Relaxed structures: I41/amd Sn(110) on Fd-3m YNi2(110)

8 cells of Sn(110) on 3 of YNi2(110), with [1-1-1] along [1-1-2]; the film is strained by +3.6% and −1.8% in the plane and −0.3% along its normal. The learned potential PET-MAD placed the film on the substrate, for up to three pairs of terminations. DFT then relaxed up to 6 Å on each side of the interface, with the rest of the substrate held and the rest of the film rigid, and the same atoms of each slab alone.

The interface (Ni60Sn48Y30), relaxed in r2SCAN+rVV10:
138
Lattice="5.0211 7.101 0 -10.0423 7.101 0 0 0 38.4" pbc="T T F"
Y 0.008 1.999 7.648
Y -5.013 9.1 7.648
Y 0.008 9.1 7.648
Y -7.525 6.879 7.654
Y -2.504 6.879 7.654
Y 2.517 6.879 7.654
Ni -3.77 4.44 8.061
Ni -1.258 4.433 8.062
Ni 1.252 4.44 8.061
Ni -6.279 11.534 8.062
Ni -3.77 11.541 8.061
Ni -1.258 11.534 8.062
Ni -2.511 2.558 8.94
Ni -5.022 6.317 8.94
Ni -0.001 6.317 8.94
Ni -7.532 9.659 8.94
Ni -2.511 9.659 8.94
Ni -5.022 13.418 8.94
Ni -1.256 0.89 10.182
Ni -8.79 7.987 10.183
Ni -6.277 7.991 10.182
Ni -3.769 7.987 10.183
Ni -1.256 7.991 10.182
Ni 1.252 7.987 10.183
Y 0.003 3.531 10.325
Y -7.529 5.344 10.326
Y -2.507 5.344 10.326
Y 2.514 5.344 10.326
Y -5.018 10.632 10.325
Y 0.003 10.632 10.325
Ni -2.509 2.635 11.506
Ni -5.021 6.242 11.509
Ni 0.001 6.242 11.509
Ni -7.53 9.735 11.506
Ni -2.509 9.735 11.506
Ni -5.021 13.343 11.509
Y 0 1.775 12.758
Ni -6.276 4.438 12.758
Ni -3.766 4.438 12.758
Ni -1.255 4.438 12.758
Ni 1.255 4.438 12.758
Y -7.532 7.101 12.758
Y -2.511 7.101 12.758
Y 2.511 7.101 12.758
Y -5.021 8.876 12.758
Y 0 8.876 12.758
Ni -6.276 11.539 12.758
Ni -3.766 11.539 12.758
Ni -2.522 2.654 13.963
Ni -5.035 6.207 13.99
Ni -0.026 6.216 13.978
Ni -7.523 9.767 13.959
Ni -2.519 9.78 14.015
Ni -5 13.312 14
Y -2.537 5.315 15.211
Y 2.487 5.295 15.192
Ni -8.804 8.042 15.191
Ni 1.226 8.009 15.208
Ni 3.761 7.975 15.216
Ni -6.245 8.058 15.179
Ni -3.764 7.974 15.284
Ni -1.279 7.998 15.287
Y -0.132 10.596 15.328
Y -4.879 10.664 15.306
Y -0.046 3.46 15.382
Y -7.514 5.72 15.787
Ni -2.557 2.636 16.395
Ni -0.011 6.322 16.423
Ni -7.521 9.808 16.388
Ni -4.933 6.17 16.455
Ni -5.086 13.329 16.469
Ni -2.564 9.68 16.6
Ni -3.741 4.379 17.616
Ni -1.254 4.481 17.561
Ni 1.267 4.525 17.57
Ni -6.288 11.576 17.578
Y 2.547 7.188 17.668
Y -5.495 8.598 17.814
Ni -3.865 11.512 17.786
Ni -1.262 11.45 17.777
Y 0.686 1.325 17.931
Y -2.482 7.012 17.908
Y 0.005 9.062 18.305
Ni -2.228 2.689 18.788
Ni 0.104 6.154 18.834
Ni -4.955 6.056 18.868
Ni -7.558 10.215 18.988
Ni -2.774 9.769 19.05
Ni -5.274 13.192 19.089
Sn -0.098 3.728 19.817
Y -7.489 5.533 19.955
Sn -5.092 10.797 20.065
Sn -3.643 4.288 20.203
Sn 2.292 5.433 20.268
Sn -4.1 7.742 20.6
Sn 3.512 8.134 20.594
Sn -7.284 8.498 20.727
Sn -0.957 7.059 20.874
Sn -1.157 10.015 21.153
Sn -9.485 6.879 22.323
Sn 0.623 4.224 22.698
Sn 1.252 8.585 22.719
Sn -2.44 5.17 22.758
Sn -6.342 10.343 22.834
Sn -5.966 5.742 22.867
Sn -3.342 9.34 23.034
Sn 1.224 1.823 24.503
Sn 3.761 5.664 24.547
Sn 0.647 6.42 24.646
Sn -1.809 2.849 24.657
Sn -4.96 3.646 24.697
Sn -5.662 8.069 24.719
Sn -3.271 11.843 24.674
Sn -2.408 7.218 24.813
Sn -0.013 0.184 26.768
Sn 2.497 3.734 26.768
Sn -0.641 4.622 26.768
Sn -3.779 5.509 26.768
Sn -6.917 6.397 26.768
Sn 1.87 8.172 26.768
Sn -1.269 9.06 26.768
Sn -4.407 9.947 26.768
Sn -0.325 2.4 28.839
Sn -3.463 3.288 28.839
Sn 2.186 5.95 28.839
Sn -0.952 6.838 28.839
Sn -4.091 7.726 28.839
Sn -7.229 8.613 28.839
Sn -1.58 11.276 28.839
Sn -4.718 12.164 28.839
Sn 0.931 4.172 30.855
Sn -2.207 5.059 30.855
Sn -5.345 5.947 30.855
Sn -8.483 6.835 30.855
Sn 3.442 7.722 30.855
Sn 0.304 8.61 30.855
Sn -2.835 9.497 30.855
Sn -5.973 10.385 30.855

The strained slab of I41/amd Sn(110) alone (Sn48), relaxed in r2SCAN+rVV10:
48
Lattice="5.0211 7.101 0 -10.0423 7.101 0 0 0 24" pbc="T T F"
Sn 0.294 2.276 6.905
Sn -2.84 3.159 6.91
Sn 2.805 5.823 6.908
Sn -0.33 6.708 6.91
Sn -3.472 7.599 6.905
Sn -6.607 8.485 6.908
Sn -0.961 11.149 6.907
Sn -4.094 12.035 6.913
Sn 0.846 4.471 8.815
Sn -2.295 5.364 8.812
Sn -5.43 6.247 8.813
Sn -8.57 7.141 8.812
Sn 3.359 8.022 8.814
Sn 0.218 8.912 8.812
Sn -2.918 9.796 8.814
Sn -6.06 10.687 8.813
Sn -1.449 3.087 10.939
Sn -4.585 3.972 10.94
Sn 1.061 6.638 10.939
Sn -2.075 7.523 10.941
Sn -5.215 8.413 10.94
Sn -8.35 9.299 10.941
Sn -2.705 11.964 10.939
Sn -5.841 12.848 10.941
Sn 0.126 0.619 13.014
Sn 2.636 4.169 13.014
Sn -0.502 5.057 13.014
Sn -3.64 5.945 13.014
Sn -6.778 6.832 13.014
Sn 2.009 8.607 13.014
Sn -1.13 9.495 13.014
Sn -4.268 10.383 13.014
Sn -0.186 2.835 15.084
Sn -3.324 3.723 15.084
Sn -6.462 4.611 15.084
Sn 2.325 6.386 15.084
Sn -0.813 7.273 15.084
Sn -3.951 8.161 15.084
Sn -7.09 9.049 15.084
Sn -4.579 12.599 15.084
Sn -1.44 1.056 17.101
Sn 1.07 4.607 17.101
Sn -2.068 5.495 17.101
Sn -5.206 6.382 17.101
Sn -8.344 7.27 17.101
Sn 0.443 9.045 17.101
Sn -2.696 9.933 17.101
Sn -5.834 10.82 17.101

The interface (Ni60Sn48Y30), relaxed in r2SCAN+rVV10:
138
Lattice="5.0211 7.101 0 -10.0423 7.101 0 0 0 38.4" pbc="T T F"
Ni -2.504 2.671 7.328
Ni -7.525 9.772 7.328
Ni -2.504 9.772 7.328
Y 0.005 3.332 8.004
Y -5.016 10.433 8.004
Y 0.005 10.433 8.004
Y -7.525 5.503 8.06
Y -2.504 5.503 8.06
Y 2.517 5.503 8.06
Ni -1.252 0.885 8.493
Ni -8.791 7.984 8.493
Ni -6.273 7.986 8.493
Ni -3.77 7.984 8.493
Ni -1.252 7.986 8.493
Ni 1.251 7.984 8.493
Ni -5.02 6.11 9.43
Ni 0.001 6.11 9.43
Ni -5.02 13.211 9.43
Ni -2.51 2.714 9.597
Ni -7.532 9.815 9.597
Ni -2.51 9.815 9.597
Ni -6.276 4.448 10.714
Ni -3.769 4.45 10.714
Ni -1.254 4.448 10.714
Ni 1.252 4.45 10.714
Ni -6.276 11.549 10.714
Ni -3.769 11.551 10.714
Y 0.002 1.809 10.795
Y -7.529 7.068 10.784
Y -2.508 7.068 10.784
Y 2.513 7.068 10.784
Y -5.019 8.91 10.795
Y 0.002 8.91 10.795
Ni -2.51 2.682 12.044
Ni -5.02 6.202 12.003
Ni 0.001 6.202 12.003
Ni -7.531 9.783 12.044
Ni -2.51 9.783 12.044
Ni -5.02 13.303 12.003
Ni -1.255 0.888 13.261
Y -5.021 3.55 13.261
Y 0 3.55 13.261
Y -7.532 5.326 13.261
Y -2.511 5.326 13.261
Y 2.511 5.326 13.261
Ni -8.787 7.989 13.261
Ni -6.276 7.989 13.261
Ni -3.766 7.989 13.261
Ni -1.255 7.989 13.261
Ni 1.255 7.989 13.261
Y -5.021 10.651 13.261
Ni -2.5 2.683 14.522
Ni -5.043 6.172 14.499
Ni -0.003 6.198 14.521
Ni -2.529 9.728 14.463
Ni -7.529 9.766 14.497
Ni -5.005 13.332 14.502
Y -5.111 8.835 15.703
Y -0.001 8.837 15.739
Ni -1.254 11.428 15.726
Ni -3.789 11.464 15.662
Ni -6.277 11.573 15.747
Y 0.113 1.805 15.786
Ni -3.785 4.416 15.805
Ni -1.253 4.426 15.819
Ni 1.256 4.461 15.773
Y -2.53 7.023 15.784
Y 2.541 7.159 15.757
Y -7.535 6.754 16.138
Ni -2.548 9.668 16.882
Ni -2.532 2.741 17.021
Ni -5.048 6.112 17.012
Ni -0.006 6.14 17.019
Ni -7.503 9.863 16.968
Ni -5.084 13.376 16.981
Ni -6.15 8.206 18.05
Ni -3.836 7.929 18.098
Ni -1.341 0.98 18.248
Y 2.56 5.321 18.238
Ni -1.337 7.928 18.18
Ni 1.234 8.068 18.162
Y -4.601 10.87 18.224
Ni -8.662 8.135 18.255
Y -0.358 10.52 18.331
Y -2.761 5.418 18.494
Y -0.022 3.335 18.574
Ni -2.728 2.812 19.448
Ni -2.687 9.492 19.41
Ni -7.198 9.834 19.396
Y -6.65 6.339 19.714
Sn 0.03 6.298 19.691
Sn -4.879 13.538 19.666
Sn -4.933 8.754 20.524
Sn 2.494 7.726 20.69
Sn -4.318 4.299 21.064
Sn -8.633 8.682 21.134
Sn -1.773 7.983 21.165
Sn -6.912 11.523 21.267
Sn -1.351 3.78 21.423
Sn -2.648 11.087 21.363
Sn -6.577 7.068 22.879
Sn 0.726 5.293 23.039
Sn -3.189 6.175 23.04
Sn -0.644 0.774 23.142
Sn -4.89 10.513 23.187
Sn -0.416 9.849 23.258
Sn -0.002 3.061 24.905
Sn -0.603 7.395 24.899
Sn -7.055 9.23 24.914
Sn -4.37 12.844 24.898
Sn -2.98 3.851 24.971
Sn -6.414 4.915 25.026
Sn -3.794 8.379 25.02
Sn 2.476 6.606 25.087
Sn -1.28 1.276 27.046
Sn 1.231 4.827 27.046
Sn -1.907 5.714 27.046
Sn -5.046 6.602 27.046
Sn -8.184 7.489 27.046
Sn 0.603 9.265 27.046
Sn -2.535 10.152 27.046
Sn -5.673 11.04 27.046
Sn 1.547 2.605 29.116
Sn -1.591 3.493 29.116
Sn -4.729 4.38 29.116
Sn 4.058 6.155 29.116
Sn 0.919 7.043 29.116
Sn -2.219 7.931 29.116
Sn -5.357 8.818 29.116
Sn -2.846 12.369 29.116
Sn 0.292 0.826 31.133
Sn 2.803 4.377 31.133
Sn -0.335 5.264 31.133
Sn -3.474 6.152 31.133
Sn -6.612 7.039 31.133
Sn 2.175 8.815 31.133
Sn -0.963 9.702 31.133
Sn -4.101 10.59 31.133

The interface (Ni60Sn48Y30), relaxed in r2SCAN+rVV10:
138
Lattice="5.0211 7.101 0 -10.0423 7.101 0 0 0 38.4" pbc="T T F"
Ni -2.506 2.611 7.484
Ni -5.018 6.273 7.483
Ni 0.003 6.273 7.483
Ni -7.527 9.712 7.484
Ni -2.506 9.712 7.484
Ni -5.018 13.374 7.483
Y 0.004 3.391 8.114
Y -7.527 5.486 8.113
Y -2.505 5.486 8.113
Y 2.516 5.486 8.113
Y -5.017 10.492 8.114
Y 0.004 10.492 8.114
Ni -1.256 0.889 8.638
Ni -8.787 7.99 8.639
Ni -6.277 7.991 8.638
Ni -3.766 7.99 8.639
Ni -1.256 7.99 8.638
Ni 1.255 7.99 8.639
Ni -2.511 2.728 9.77
Ni -5.021 6.15 9.768
Ni 0 6.15 9.768
Ni -7.532 9.829 9.77
Ni -2.511 9.829 9.77
Ni -5.021 13.251 9.768
Ni -3.767 4.44 10.942
Ni -1.258 4.438 10.943
Ni 1.255 4.44 10.942
Ni -6.279 11.539 10.943
Ni -3.767 11.541 10.942
Ni -1.258 11.539 10.943
Y 0.001 1.818 10.953
Y -7.529 7.058 10.952
Y -2.508 7.058 10.952
Y 2.513 7.058 10.952
Y -5.02 8.919 10.953
Y 0.001 8.919 10.953
Ni -2.511 2.669 12.231
Ni -5.021 6.208 12.229
Ni 0 6.208 12.229
Ni -7.532 9.77 12.231
Ni -2.511 9.77 12.231
Ni -5.021 13.309 12.229
Ni -1.255 0.888 13.458
Y -5.021 3.55 13.458
Y 0 3.55 13.458
Y -7.532 5.326 13.458
Y -2.511 5.326 13.458
Y 2.511 5.326 13.458
Ni -8.787 7.989 13.458
Ni -6.276 7.989 13.458
Ni -3.766 7.989 13.458
Ni -1.255 7.989 13.458
Ni 1.255 7.989 13.458
Y -5.021 10.651 13.458
Ni -2.496 2.687 14.713
Ni -5.038 6.214 14.702
Ni -0.006 6.216 14.67
Ni -7.523 9.779 14.699
Ni -2.524 9.767 14.709
Ni -5.004 13.34 14.702
Ni -1.297 4.505 15.933
Ni 1.277 4.511 15.867
Y -7.561 7.134 15.92
Y 2.636 7.205 15.873
Y -0.025 8.847 15.907
Ni -6.264 11.573 15.941
Ni -3.776 4.41 15.985
Y -2.606 7.066 15.99
Ni -1.254 11.525 15.986
Ni -3.755 11.576 15.961
Y -5.028 9.071 16.151
Y 0.041 2.142 16.359
Ni 0.011 6.204 17.084
Ni -2.567 2.703 17.233
Ni -5.019 6.099 17.169
Ni -7.504 9.777 17.235
Ni -2.468 9.758 17.211
Ni -5.052 13.29 17.177
Y 2.365 5.239 18.274
Ni -6.345 7.843 18.298
Ni -1.181 7.886 18.338
Ni 1.26 7.93 18.284
Ni -3.724 7.964 18.344
Ni -1.287 0.927 18.372
Ni -8.706 7.895 18.415
Y 0.046 10.544 18.523
Y -2.734 12.252 18.487
Y -2.14 5.169 18.599
Y -5.461 10.037 19.465
Sn -4.906 6.36 19.802
Sn -5.221 13.498 19.911
Y 0.446 2.791 19.995
Sn -2.386 9.272 20.044
Sn -2.618 2.173 20.175
Sn 0.159 6.497 20.186
Sn -7.358 7.795 20.778
Sn 2.592 4.807 21.395
Sn -3.621 11.53 21.593
Sn -4.506 4.093 21.796
Sn -1.617 4.702 21.998
Sn 1.208 7.743 22.691
Sn -5.535 9.549 22.807
Sn 4.247 6.959 22.895
Sn -2.098 8.556 22.948
Sn -6.63 6.044 23.027
Sn 0.821 2.995 23.124
Sn -1.601 6.166 24.695
Sn 0.617 9.98 24.734
Sn 1.411 5.449 24.789
Sn -4.534 7.249 24.763
Sn -2.471 10.83 24.829
Sn -5.546 11.727 24.846
Sn -1.468 2.125 24.889
Sn -7.923 8.068 24.858
Sn 0.13 3.719 26.887
Sn -3.008 4.607 26.887
Sn -6.146 5.494 26.887
Sn 2.641 7.269 26.887
Sn -0.497 8.157 26.887
Sn -3.635 9.045 26.887
Sn -6.774 9.932 26.887
Sn -4.263 13.483 26.887
Sn 0.447 1.497 28.957
Sn -2.691 2.385 28.957
Sn 2.957 5.048 28.957
Sn -0.181 5.935 28.957
Sn -3.319 6.823 28.957
Sn -6.457 7.711 28.957
Sn -0.808 10.373 28.957
Sn -3.947 11.261 28.957
Sn 1.703 3.269 30.974
Sn -1.435 4.157 30.974
Sn -4.574 5.044 30.974
Sn -7.712 5.932 30.974
Sn 4.213 6.82 30.974
Sn 1.075 7.707 30.974
Sn -2.063 8.595 30.974
Sn -5.201 9.482 30.974
